Relaxed surfaces of NHf2Bi2 (P-3m1)

Miller indices refer to the conventional cell with roughly a = 3.4 Å, c = 9.8 Å. A slab's termination, or an adsorbate's site, needn't be the most stable one. Unless it was free, the lattice is the bulk crystal's, which may come from another functional.

A (0001) slab (2 Bi, 2 Hf and 1 N atoms), relaxed in r2SCAN:
5
Lattice="3.377 0 0 -1.6885 2.9245 0 0 0 22.2096" pbc="T T F"
Bi 0 1.95 7.486
Hf 1.688 0.975 9.946
N 0 0 11.105
Hf 0 1.95 12.264
Bi 1.688 0.975 14.724
